Relaxed structures from a DFT study of these cases:
- a 2-atom Ti cluster on bare TiC(100)
- a single Ti adatom on bare TiC(100)
- a 3-atom Ti cluster on bare TiC(100)
- a 4-atom Ti cluster on bare TiC(100)
- a 5-atom Ti cluster on bare TiC(100)
- a 6-atom Ti cluster on bare TiC(100)

They can include metastable forms and reference structures, such as a clean host or a free molecule. Learned potentials proposed many of the starting structures, and made any amorphous part.

A slab (C52Ti55, net moment 3 μB), relaxed in r2SCAN+rVV10 with the first 52 atoms held:
107
Lattice="11.0156 0 0 0 11.0156 0 0 0 25" pbc="T T F"
C 0 0 2
Ti 2.118 0.424 2
C 4.237 0.847 2
Ti 6.355 1.271 2
C 8.474 1.695 2
Ti 10.592 2.118 2
C 1.695 2.542 2
Ti 3.813 2.966 2
C 5.932 3.389 2
Ti 8.05 3.813 2
C 10.168 4.237 2
Ti 1.271 4.66 2
C 3.389 5.084 2
Ti 5.508 5.508 2
C 7.626 5.932 2
Ti 9.745 6.355 2
C 0.847 6.779 2
Ti 2.966 7.202 2
C 5.084 7.626 2
Ti 7.202 8.05 2
C 9.321 8.474 2
Ti 0.424 8.897 2
C 2.542 9.321 2
Ti 4.66 9.745 2
C 6.779 10.168 2
Ti 8.897 10.592 2
Ti 0 0 4.16
C 2.118 0.424 4.16
Ti 4.237 0.847 4.16
C 6.355 1.271 4.16
Ti 8.474 1.695 4.16
C 10.592 2.118 4.16
Ti 1.695 2.542 4.16
C 3.813 2.966 4.16
Ti 5.932 3.389 4.16
C 8.05 3.813 4.16
Ti 10.168 4.237 4.16
C 1.271 4.66 4.16
Ti 3.389 5.084 4.16
C 5.508 5.508 4.16
Ti 7.626 5.932 4.16
C 9.745 6.355 4.16
Ti 0.847 6.779 4.16
C 2.966 7.202 4.16
Ti 5.084 7.626 4.16
C 7.202 8.05 4.16
Ti 9.321 8.474 4.16
C 0.424 8.897 4.16
Ti 2.542 9.321 4.16
C 4.66 9.745 4.16
Ti 6.779 10.168 4.16
C 8.897 10.592 4.16
C 0.004 0.007 6.305
Ti 2.142 0.433 6.285
C 4.242 0.843 6.324
Ti 6.36 1.26 6.308
C 8.477 1.685 6.338
Ti 10.596 2.139 6.285
C 1.699 2.556 6.317
Ti 3.813 2.966 6.292
C 5.927 3.375 6.316
Ti 8.047 3.792 6.285
C 10.165 4.247 6.337
Ti 1.266 4.671 6.309
C 3.385 5.089 6.324
Ti 5.484 5.499 6.285
C 7.622 5.925 6.306
Ti 9.747 6.344 6.271
Ti 2.957 7.209 6.315
C 5.087 7.626 6.345
Ti 7.186 8.045 6.273
C 9.32 8.473 6.26
Ti 0.439 8.904 6.277
C 2.539 9.321 6.345
Ti 4.669 9.738 6.314
Ti 8.897 10.603 6.275
C 0.834 6.792 6.367
C 6.791 10.154 6.367
Ti 0.075 0.109 8.328
Ti 7.555 5.829 8.322
Ti 9.318 8.471 8.251
Ti 4.245 0.85 8.4
Ti 8.484 1.702 8.424
Ti 1.713 2.573 8.39
Ti 5.915 3.361 8.389
Ti 10.158 4.232 8.425
Ti 3.383 5.082 8.4
Ti 5.069 7.605 8.432
Ti 2.56 9.342 8.431
C 2.139 0.455 8.491
C 6.363 1.247 8.513
C 10.608 2.155 8.496
C 3.814 2.966 8.503
C 8.034 3.778 8.492
C 1.265 4.685 8.513
C 5.489 5.477 8.488
Ti 0.849 6.78 8.468
C 2.959 7.207 8.525
C 4.666 9.741 8.524
Ti 6.775 10.164 8.468
C 9.674 6.358 8.703
C 7.227 7.982 8.703
C 0.393 8.965 8.7
C 8.969 10.584 8.699
Ti 8.541 7.3 10.335
Ti 10.111 9.65 10.298
Ti 9.268 8.339 12.66

A slab (C52Ti55, net moment 1.8 μB), relaxed in r2SCAN+rVV10 with the first 52 atoms held:
107
Lattice="11.0156 0 0 0 11.0156 0 0 0 25" pbc="T T F"
C 0 0 2
Ti 2.118 0.424 2
C 4.237 0.847 2
Ti 6.355 1.271 2
C 8.474 1.695 2
Ti 10.592 2.118 2
C 1.695 2.542 2
Ti 3.813 2.966 2
C 5.932 3.389 2
Ti 8.05 3.813 2
C 10.168 4.237 2
Ti 1.271 4.66 2
C 3.389 5.084 2
Ti 5.508 5.508 2
C 7.626 5.932 2
Ti 9.745 6.355 2
C 0.847 6.779 2
Ti 2.966 7.202 2
C 5.084 7.626 2
Ti 7.202 8.05 2
C 9.321 8.474 2
Ti 0.424 8.897 2
C 2.542 9.321 2
Ti 4.66 9.745 2
C 6.779 10.168 2
Ti 8.897 10.592 2
Ti 0 0 4.16
C 2.118 0.424 4.16
Ti 4.237 0.847 4.16
C 6.355 1.271 4.16
Ti 8.474 1.695 4.16
C 10.592 2.118 4.16
Ti 1.695 2.542 4.16
C 3.813 2.966 4.16
Ti 5.932 3.389 4.16
C 8.05 3.813 4.16
Ti 10.168 4.237 4.16
C 1.271 4.66 4.16
Ti 3.389 5.084 4.16
C 5.508 5.508 4.16
Ti 7.626 5.932 4.16
C 9.745 6.355 4.16
Ti 0.847 6.779 4.16
C 2.966 7.202 4.16
Ti 5.084 7.626 4.16
C 7.202 8.05 4.16
Ti 9.321 8.474 4.16
C 0.424 8.897 4.16
Ti 2.542 9.321 4.16
C 4.66 9.745 4.16
Ti 6.779 10.168 4.16
C 8.897 10.592 4.16
Ti 8.053 3.808 6.206
C 0 0.003 6.325
Ti 2.118 0.421 6.288
C 4.235 0.842 6.322
Ti 6.364 1.276 6.299
Ti 10.586 2.113 6.299
C 1.703 2.539 6.323
Ti 3.805 2.956 6.284
C 5.951 3.39 6.338
C 10.153 4.233 6.338
Ti 1.28 4.657 6.288
C 3.389 5.08 6.339
Ti 5.494 5.505 6.292
C 7.629 5.929 6.27
Ti 9.755 6.358 6.287
C 0.842 6.775 6.342
Ti 2.965 7.202 6.298
C 5.078 7.624 6.345
Ti 7.196 8.073 6.275
C 9.323 8.481 6.346
Ti 0.426 8.899 6.296
C 2.539 9.318 6.325
Ti 4.654 9.745 6.293
C 6.779 10.169 6.336
Ti 8.902 10.595 6.293
C 8.473 1.71 6.36
Ti 7.608 6.02 8.26
Ti 0.025 0.006 8.394
Ti 4.224 0.828 8.389
Ti 1.712 2.52 8.391
Ti 5.886 3.309 8.397
Ti 10.251 4.178 8.393
Ti 3.366 5.064 8.409
Ti 0.871 6.778 8.413
Ti 5.011 7.649 8.433
Ti 9.376 8.531 8.425
Ti 2.528 9.325 8.395
Ti 6.759 10.2 8.394
C 2.117 0.421 8.508
C 6.362 1.263 8.508
Ti 8.494 1.636 8.465
C 10.594 2.118 8.51
C 3.834 2.952 8.52
C 1.266 4.64 8.518
C 2.947 7.197 8.516
C 0.425 8.905 8.508
C 4.651 9.744 8.517
C 8.9 10.629 8.533
C 5.511 5.489 8.618
C 7.203 8.072 8.598
C 9.734 6.339 8.661
C 7.979 4.063 9.3
Ti 6.404 5.094 10.424
Ti 9.031 5.524 10.427
Ti 7.291 7.589 10.521

A slab (C52Ti55), relaxed in RPBE with the first 52 atoms held:
107
Lattice="11.0156 0 0 0 11.0156 0 0 0 25" pbc="T T F"
C 0 0 2
Ti 2.118 0.424 2
C 4.237 0.847 2
Ti 6.355 1.271 2
C 8.474 1.695 2
Ti 10.592 2.118 2
C 1.695 2.542 2
Ti 3.813 2.966 2
C 5.932 3.389 2
Ti 8.05 3.813 2
C 10.168 4.237 2
Ti 1.271 4.66 2
C 3.389 5.084 2
Ti 5.508 5.508 2
C 7.626 5.932 2
Ti 9.745 6.355 2
C 0.847 6.779 2
Ti 2.966 7.202 2
C 5.084 7.626 2
Ti 7.202 8.05 2
C 9.321 8.474 2
Ti 0.424 8.897 2
C 2.542 9.321 2
Ti 4.66 9.745 2
C 6.779 10.168 2
Ti 8.897 10.592 2
Ti 0 0 4.16
C 2.118 0.424 4.16
Ti 4.237 0.847 4.16
C 6.355 1.271 4.16
Ti 8.474 1.695 4.16
C 10.592 2.118 4.16
Ti 1.695 2.542 4.16
C 3.813 2.966 4.16
Ti 5.932 3.389 4.16
C 8.05 3.813 4.16
Ti 10.168 4.237 4.16
C 1.271 4.66 4.16
Ti 3.389 5.084 4.16
C 5.508 5.508 4.16
Ti 7.626 5.932 4.16
C 9.745 6.355 4.16
Ti 0.847 6.779 4.16
C 2.966 7.202 4.16
Ti 5.084 7.626 4.16
C 7.202 8.05 4.16
Ti 9.321 8.474 4.16
C 0.424 8.897 4.16
Ti 2.542 9.321 4.16
C 4.66 9.745 4.16
Ti 6.779 10.168 4.16
C 8.897 10.592 4.16
Ti 2.115 0.418 6.234
Ti 3.813 2.971 6.234
C 4.221 0.857 6.314
Ti 6.365 1.279 6.318
Ti 10.59 2.108 6.329
Ti 8.06 3.82 6.313
Ti 1.276 4.665 6.324
Ti 5.503 5.512 6.326
C 7.626 5.939 6.347
Ti 9.744 6.356 6.313
Ti 2.963 7.194 6.317
Ti 7.203 8.052 6.322
Ti 0.417 8.898 6.326
Ti 4.659 9.737 6.317
Ti 8.896 10.593 6.327
C 0.013 0.001 6.39
C 8.474 1.697 6.369
C 1.714 2.527 6.381
C 5.917 3.39 6.368
C 10.164 4.236 6.35
C 3.391 5.072 6.388
C 0.847 6.77 6.35
C 5.079 7.632 6.367
C 9.321 8.476 6.35
C 2.538 9.329 6.369
C 6.782 10.175 6.382
Ti 4.277 0.818 8.362
Ti 10.149 4.256 8.44
Ti 7.636 5.959 8.439
Ti 0.818 6.759 8.443
Ti 9.321 8.459 8.444
Ti 8.494 1.72 8.469
Ti 1.599 2.603 8.456
Ti 5.985 3.493 8.454
Ti 3.381 5.13 8.513
Ti 5.089 7.612 8.462
Ti 2.467 9.227 8.456
Ti 6.83 10.141 8.483
Ti 10.967 10.992 8.514
C 10.597 2.123 8.595
C 8.046 3.832 8.585
C 1.269 4.642 8.59
C 5.508 5.533 8.577
C 9.745 6.357 8.578
C 2.955 7.169 8.602
C 7.209 8.057 8.58
C 0.412 8.883 8.574
C 8.928 10.593 8.6
C 6.364 1.284 8.722
C 4.654 9.735 8.715
C 2.284 0.344 9.301
C 3.946 2.841 9.302
Ti 5.449 1.689 10.506
Ti 3.931 10.417 10.504
Ti 2.782 1.813 10.617

A slab (C52Ti55), relaxed in PBEsol with the first 52 atoms held:
107
Lattice="11.0156 0 0 0 11.0156 0 0 0 25" pbc="T T F"
C 0 0 2
Ti 2.118 0.424 2
C 4.237 0.847 2
Ti 6.355 1.271 2
C 8.474 1.695 2
Ti 10.592 2.118 2
C 1.695 2.542 2
Ti 3.813 2.966 2
C 5.932 3.389 2
Ti 8.05 3.813 2
C 10.168 4.237 2
Ti 1.271 4.66 2
C 3.389 5.084 2
Ti 5.508 5.508 2
C 7.626 5.932 2
Ti 9.745 6.355 2
C 0.847 6.779 2
Ti 2.966 7.202 2
C 5.084 7.626 2
Ti 7.202 8.05 2
C 9.321 8.474 2
Ti 0.424 8.897 2
C 2.542 9.321 2
Ti 4.66 9.745 2
C 6.779 10.168 2
Ti 8.897 10.592 2
Ti 0 0 4.16
C 2.118 0.424 4.16
Ti 4.237 0.847 4.16
C 6.355 1.271 4.16
Ti 8.474 1.695 4.16
C 10.592 2.118 4.16
Ti 1.695 2.542 4.16
C 3.813 2.966 4.16
Ti 5.932 3.389 4.16
C 8.05 3.813 4.16
Ti 10.168 4.237 4.16
C 1.271 4.66 4.16
Ti 3.389 5.084 4.16
C 5.508 5.508 4.16
Ti 7.626 5.932 4.16
C 9.745 6.355 4.16
Ti 0.847 6.779 4.16
C 2.966 7.202 4.16
Ti 5.084 7.626 4.16
C 7.202 8.05 4.16
Ti 9.321 8.474 4.16
C 0.424 8.897 4.16
Ti 2.542 9.321 4.16
C 4.66 9.745 4.16
Ti 6.779 10.168 4.16
C 8.897 10.592 4.16
Ti 2.114 0.417 6.212
C 4.223 0.856 6.238
Ti 3.814 2.972 6.213
C 0.009 0.002 6.333
Ti 6.372 1.279 6.27
C 8.474 1.698 6.313
Ti 10.586 2.109 6.279
C 1.712 2.529 6.317
C 5.919 3.392 6.308
Ti 8.062 3.822 6.266
C 10.163 4.238 6.297
Ti 1.274 4.669 6.275
C 3.39 5.074 6.331
Ti 5.504 5.514 6.276
C 7.626 5.94 6.295
Ti 9.743 6.357 6.267
C 0.845 6.772 6.296
Ti 2.962 7.193 6.269
C 5.079 7.631 6.311
Ti 7.203 8.051 6.274
C 9.32 8.476 6.296
Ti 0.415 8.896 6.276
C 2.537 9.328 6.309
Ti 4.661 9.731 6.269
C 6.783 10.173 6.323
Ti 8.896 10.592 6.278
Ti 4.29 0.81 8.234
Ti 1.586 2.612 8.347
Ti 10.147 4.259 8.347
Ti 7.635 5.959 8.345
Ti 0.818 6.762 8.348
Ti 9.318 8.461 8.35
Ti 8.491 1.721 8.373
Ti 5.987 3.494 8.351
Ti 3.381 5.133 8.407
Ti 5.087 7.614 8.367
Ti 2.467 9.226 8.352
Ti 6.826 10.142 8.383
Ti 10.963 10.992 8.409
C 10.586 2.126 8.487
C 8.047 3.834 8.472
C 1.263 4.652 8.483
C 5.506 5.536 8.47
C 9.743 6.36 8.466
C 2.954 7.168 8.485
C 7.208 8.058 8.469
C 0.408 8.885 8.467
C 8.925 10.593 8.485
C 6.365 1.282 8.6
C 4.656 9.731 8.594
C 2.293 0.349 9.079
C 3.943 2.832 9.075
Ti 5.388 1.701 10.325
Ti 3.894 10.469 10.323
Ti 2.754 1.835 10.38

A slab (C52Ti55, net moment 3 μB), relaxed in RPBE with the first 52 atoms held:
107
Lattice="11.0156 0 0 0 11.0156 0 0 0 25" pbc="T T F"
C 0 0 2
Ti 2.118 0.424 2
C 4.237 0.847 2
Ti 6.355 1.271 2
C 8.474 1.695 2
Ti 10.592 2.118 2
C 1.695 2.542 2
Ti 3.813 2.966 2
C 5.932 3.389 2
Ti 8.05 3.813 2
C 10.168 4.237 2
Ti 1.271 4.66 2
C 3.389 5.084 2
Ti 5.508 5.508 2
C 7.626 5.932 2
Ti 9.745 6.355 2
C 0.847 6.779 2
Ti 2.966 7.202 2
C 5.084 7.626 2
Ti 7.202 8.05 2
C 9.321 8.474 2
Ti 0.424 8.897 2
C 2.542 9.321 2
Ti 4.66 9.745 2
C 6.779 10.168 2
Ti 8.897 10.592 2
Ti 0 0 4.16
C 2.118 0.424 4.16
Ti 4.237 0.847 4.16
C 6.355 1.271 4.16
Ti 8.474 1.695 4.16
C 10.592 2.118 4.16
Ti 1.695 2.542 4.16
C 3.813 2.966 4.16
Ti 5.932 3.389 4.16
C 8.05 3.813 4.16
Ti 10.168 4.237 4.16
C 1.271 4.66 4.16
Ti 3.389 5.084 4.16
C 5.508 5.508 4.16
Ti 7.626 5.932 4.16
C 9.745 6.355 4.16
Ti 0.847 6.779 4.16
C 2.966 7.202 4.16
Ti 5.084 7.626 4.16
C 7.202 8.05 4.16
Ti 9.321 8.474 4.16
C 0.424 8.897 4.16
Ti 2.542 9.321 4.16
C 4.66 9.745 4.16
Ti 6.779 10.168 4.16
C 8.897 10.592 4.16
C 0.004 0.005 6.338
Ti 2.14 0.432 6.314
Ti 6.362 1.259 6.337
Ti 10.594 2.138 6.314
C 1.698 2.556 6.345
Ti 3.813 2.966 6.318
C 5.928 3.376 6.345
Ti 8.047 3.794 6.313
Ti 1.265 4.672 6.337
Ti 5.486 5.5 6.313
C 7.622 5.926 6.338
Ti 9.746 6.345 6.296
Ti 2.956 7.21 6.344
Ti 7.187 8.044 6.298
C 9.321 8.474 6.286
Ti 0.438 8.903 6.297
Ti 4.67 9.738 6.344
Ti 8.896 10.602 6.295
C 4.242 0.843 6.353
C 8.478 1.684 6.367
C 10.164 4.247 6.367
C 3.384 5.089 6.353
C 0.834 6.793 6.399
C 5.086 7.626 6.375
C 2.54 9.321 6.375
C 6.792 10.154 6.399
Ti 9.319 8.472 8.302
Ti 0.073 0.106 8.389
Ti 1.712 2.574 8.441
Ti 5.915 3.358 8.441
Ti 7.554 5.827 8.387
Ti 4.245 0.849 8.452
Ti 8.485 1.699 8.482
Ti 10.157 4.232 8.48
Ti 3.381 5.083 8.452
Ti 0.848 6.783 8.531
Ti 5.067 7.604 8.489
Ti 2.56 9.342 8.49
Ti 6.777 10.163 8.531
C 2.138 0.454 8.558
C 6.362 1.247 8.584
C 10.608 2.155 8.565
C 3.813 2.966 8.573
C 8.035 3.776 8.566
C 1.264 4.685 8.585
C 5.488 5.478 8.558
C 2.961 7.206 8.598
C 4.666 9.741 8.599
C 9.671 6.363 8.803
C 7.234 7.98 8.806
C 0.392 8.967 8.813
C 8.972 10.584 8.811
Ti 8.559 7.326 10.417
Ti 10.088 9.616 10.414
Ti 9.33 8.451 12.807

A slab (C52Ti55, net moment 2.7 μB), relaxed in PBEsol with the first 52 atoms held:
107
Lattice="11.0156 0 0 0 11.0156 0 0 0 25" pbc="T T F"
C 0 0 2
Ti 2.118 0.424 2
C 4.237 0.847 2
Ti 6.355 1.271 2
C 8.474 1.695 2
Ti 10.592 2.118 2
C 1.695 2.542 2
Ti 3.813 2.966 2
C 5.932 3.389 2
Ti 8.05 3.813 2
C 10.168 4.237 2
Ti 1.271 4.66 2
C 3.389 5.084 2
Ti 5.508 5.508 2
C 7.626 5.932 2
Ti 9.745 6.355 2
C 0.847 6.779 2
Ti 2.966 7.202 2
C 5.084 7.626 2
Ti 7.202 8.05 2
C 9.321 8.474 2
Ti 0.424 8.897 2
C 2.542 9.321 2
Ti 4.66 9.745 2
C 6.779 10.168 2
Ti 8.897 10.592 2
Ti 0 0 4.16
C 2.118 0.424 4.16
Ti 4.237 0.847 4.16
C 6.355 1.271 4.16
Ti 8.474 1.695 4.16
C 10.592 2.118 4.16
Ti 1.695 2.542 4.16
C 3.813 2.966 4.16
Ti 5.932 3.389 4.16
C 8.05 3.813 4.16
Ti 10.168 4.237 4.16
C 1.271 4.66 4.16
Ti 3.389 5.084 4.16
C 5.508 5.508 4.16
Ti 7.626 5.932 4.16
C 9.745 6.355 4.16
Ti 0.847 6.779 4.16
C 2.966 7.202 4.16
Ti 5.084 7.626 4.16
C 7.202 8.05 4.16
Ti 9.321 8.474 4.16
C 0.424 8.897 4.16
Ti 2.542 9.321 4.16
C 4.66 9.745 4.16
Ti 6.779 10.168 4.16
C 8.897 10.592 4.16
C 9.321 8.474 6.225
C 0.006 0.008 6.281
Ti 2.142 0.433 6.265
C 4.243 0.843 6.299
Ti 6.361 1.259 6.287
C 8.477 1.686 6.311
Ti 10.595 2.14 6.265
C 1.699 2.556 6.292
Ti 3.813 2.966 6.272
C 5.928 3.375 6.292
Ti 8.046 3.792 6.265
C 10.165 4.246 6.312
Ti 1.265 4.672 6.286
C 3.383 5.088 6.299
Ti 5.485 5.498 6.264
C 7.62 5.923 6.281
Ti 9.746 6.341 6.261
C 0.836 6.791 6.34
Ti 2.957 7.209 6.292
C 5.085 7.626 6.318
Ti 7.184 8.043 6.262
Ti 0.442 8.904 6.262
C 2.542 9.322 6.317
Ti 4.669 9.738 6.292
C 6.79 10.156 6.339
Ti 8.896 10.606 6.259
Ti 9.319 8.474 8.194
Ti 0.073 0.107 8.289
Ti 1.711 2.573 8.347
Ti 5.915 3.359 8.347
Ti 7.553 5.825 8.289
Ti 4.247 0.848 8.357
Ti 8.486 1.698 8.381
Ti 10.156 4.233 8.38
Ti 3.38 5.083 8.357
Ti 0.844 6.786 8.426
Ti 5.067 7.605 8.386
Ti 2.559 9.342 8.387
Ti 6.782 10.161 8.425
C 2.14 0.455 8.453
C 6.363 1.246 8.476
C 10.608 2.155 8.457
C 3.813 2.966 8.464
C 8.034 3.776 8.458
C 1.263 4.686 8.476
C 5.486 5.476 8.453
C 2.959 7.207 8.486
C 4.668 9.74 8.486
C 9.667 6.364 8.648
C 7.237 7.978 8.652
C 0.391 8.969 8.652
C 8.975 10.583 8.652
Ti 8.561 7.325 10.251
Ti 10.091 9.616 10.253
Ti 9.365 8.439 12.47

A slab (C52Ti56, net moment 2.7 μB), relaxed in r2SCAN+rVV10 with the first 52 atoms held:
108
Lattice="11.0156 0 0 0 11.0156 0 0 0 25" pbc="T T F"
C 0 0 2
Ti 2.118 0.424 2
C 4.237 0.847 2
Ti 6.355 1.271 2
C 8.474 1.695 2
Ti 10.592 2.118 2
C 1.695 2.542 2
Ti 3.813 2.966 2
C 5.932 3.389 2
Ti 8.05 3.813 2
C 10.168 4.237 2
Ti 1.271 4.66 2
C 3.389 5.084 2
Ti 5.508 5.508 2
C 7.626 5.932 2
Ti 9.745 6.355 2
C 0.847 6.779 2
Ti 2.966 7.202 2
C 5.084 7.626 2
Ti 7.202 8.05 2
C 9.321 8.474 2
Ti 0.424 8.897 2
C 2.542 9.321 2
Ti 4.66 9.745 2
C 6.779 10.168 2
Ti 8.897 10.592 2
Ti 0 0 4.16
C 2.118 0.424 4.16
Ti 4.237 0.847 4.16
C 6.355 1.271 4.16
Ti 8.474 1.695 4.16
C 10.592 2.118 4.16
Ti 1.695 2.542 4.16
C 3.813 2.966 4.16
Ti 5.932 3.389 4.16
C 8.05 3.813 4.16
Ti 10.168 4.237 4.16
C 1.271 4.66 4.16
Ti 3.389 5.084 4.16
C 5.508 5.508 4.16
Ti 7.626 5.932 4.16
C 9.745 6.355 4.16
Ti 0.847 6.779 4.16
C 2.966 7.202 4.16
Ti 5.084 7.626 4.16
C 7.202 8.05 4.16
Ti 9.321 8.474 4.16
C 0.424 8.897 4.16
Ti 2.542 9.321 4.16
C 4.66 9.745 4.16
Ti 6.779 10.168 4.16
C 8.897 10.592 4.16
Ti 8.058 3.814 6.227
Ti 9.751 6.363 6.22
Ti 2.112 0.413 6.296
C 4.233 0.837 6.323
Ti 6.359 1.271 6.292
Ti 10.588 2.114 6.296
C 1.701 2.538 6.324
Ti 3.804 2.954 6.28
C 5.949 3.39 6.334
Ti 1.28 4.654 6.286
C 3.396 5.076 6.335
Ti 5.506 5.501 6.29
C 7.642 5.927 6.292
C 0.835 6.778 6.339
Ti 2.974 7.2 6.294
C 5.083 7.622 6.349
Ti 7.192 8.067 6.276
C 9.327 8.478 6.308
Ti 0.425 8.892 6.288
C 2.531 9.313 6.345
Ti 4.655 9.745 6.292
C 6.772 10.168 6.331
Ti 8.896 10.615 6.279
C 0.001 11.014 6.342
C 8.471 1.713 6.356
C 10.153 4.247 6.351
Ti 7.609 5.99 8.316
Ti 9.294 8.607 8.345
Ti 0.013 0.03 8.418
Ti 4.223 0.821 8.388
Ti 1.719 2.515 8.389
Ti 5.885 3.29 8.384
Ti 10.259 4.162 8.413
Ti 3.395 5.048 8.403
Ti 0.944 6.722 8.408
Ti 5.049 7.647 8.422
Ti 2.55 9.319 8.419
Ti 6.752 10.197 8.398
C 2.112 0.415 8.513
C 6.351 1.258 8.505
Ti 8.475 1.664 8.452
C 10.596 2.128 8.521
C 3.828 2.943 8.515
C 1.278 4.636 8.513
C 2.963 7.182 8.519
C 4.641 9.732 8.521
C 8.878 10.65 8.51
C 5.518 5.499 8.634
C 7.22 8.076 8.609
C 0.388 8.874 8.72
C 7.997 3.968 9.151
C 9.633 6.488 9.161
Ti 6.439 5.015 10.416
Ti 7.938 7.477 10.514
Ti 10.693 7.819 10.453
Ti 9.057 5.111 10.59

A slab (C52Ti56, net moment 2.4 μB), relaxed in r2SCAN+rVV10 with the first 52 atoms held:
108
Lattice="11.0156 0 0 0 11.0156 0 0 0 25" pbc="T T F"
C 0 0 2
Ti 2.118 0.424 2
C 4.237 0.847 2
Ti 6.355 1.271 2
C 8.474 1.695 2
Ti 10.592 2.118 2
C 1.695 2.542 2
Ti 3.813 2.966 2
C 5.932 3.389 2
Ti 8.05 3.813 2
C 10.168 4.237 2
Ti 1.271 4.66 2
C 3.389 5.084 2
Ti 5.508 5.508 2
C 7.626 5.932 2
Ti 9.745 6.355 2
C 0.847 6.779 2
Ti 2.966 7.202 2
C 5.084 7.626 2
Ti 7.202 8.05 2
C 9.321 8.474 2
Ti 0.424 8.897 2
C 2.542 9.321 2
Ti 4.66 9.745 2
C 6.779 10.168 2
Ti 8.897 10.592 2
Ti 0 0 4.16
C 2.118 0.424 4.16
Ti 4.237 0.847 4.16
C 6.355 1.271 4.16
Ti 8.474 1.695 4.16
C 10.592 2.118 4.16
Ti 1.695 2.542 4.16
C 3.813 2.966 4.16
Ti 5.932 3.389 4.16
C 8.05 3.813 4.16
Ti 10.168 4.237 4.16
C 1.271 4.66 4.16
Ti 3.389 5.084 4.16
C 5.508 5.508 4.16
Ti 7.626 5.932 4.16
C 9.745 6.355 4.16
Ti 0.847 6.779 4.16
C 2.966 7.202 4.16
Ti 5.084 7.626 4.16
C 7.202 8.05 4.16
Ti 9.321 8.474 4.16
C 0.424 8.897 4.16
Ti 2.542 9.321 4.16
C 4.66 9.745 4.16
Ti 6.779 10.168 4.16
C 8.897 10.592 4.16
Ti 9.743 6.348 6.226
Ti 0.43 8.906 6.227
Ti 2.13 0.423 6.295
C 4.238 0.844 6.324
Ti 6.354 1.268 6.297
C 8.478 1.688 6.336
Ti 10.594 2.131 6.285
C 1.696 2.552 6.323
Ti 3.814 2.965 6.288
C 5.931 3.381 6.32
Ti 8.055 3.804 6.295
Ti 1.267 4.651 6.292
C 3.396 5.083 6.323
Ti 5.494 5.498 6.282
C 7.639 5.928 6.326
C 0.832 6.79 6.338
Ti 2.973 7.214 6.297
C 5.084 7.625 6.339
Ti 7.186 8.045 6.289
C 9.334 8.466 6.294
Ti 4.662 9.745 6.303
Ti 8.894 10.606 6.287
C 0.006 11.011 6.326
C 10.167 4.248 6.354
C 2.529 9.319 6.358
C 6.777 10.162 6.353
Ti 9.279 8.502 8.31
Ti 0.069 0.091 8.37
Ti 4.238 0.859 8.394
Ti 8.47 1.705 8.406
Ti 1.722 2.559 8.392
Ti 5.924 3.362 8.388
Ti 3.407 5.067 8.391
Ti 7.574 5.834 8.367
Ti 0.937 6.721 8.362
Ti 5.069 7.603 8.413
Ti 6.742 10.187 8.438
C 2.127 0.439 8.498
C 6.35 1.263 8.511
C 10.601 2.15 8.531
C 3.811 2.965 8.506
C 8.048 3.792 8.499
Ti 10.172 4.198 8.458
C 1.27 4.684 8.517
C 5.512 5.493 8.513
C 2.954 7.199 8.521
Ti 2.585 9.343 8.46
C 4.63 9.742 8.529
C 7.19 8.03 8.629
C 8.909 10.608 8.626
C 9.642 6.478 9.097
C 0.269 8.952 9.098
Ti 8.13 7.52 10.435
Ti 9.736 9.944 10.434
Ti 10.845 7.463 10.531
Ti 9.386 8.426 12.459
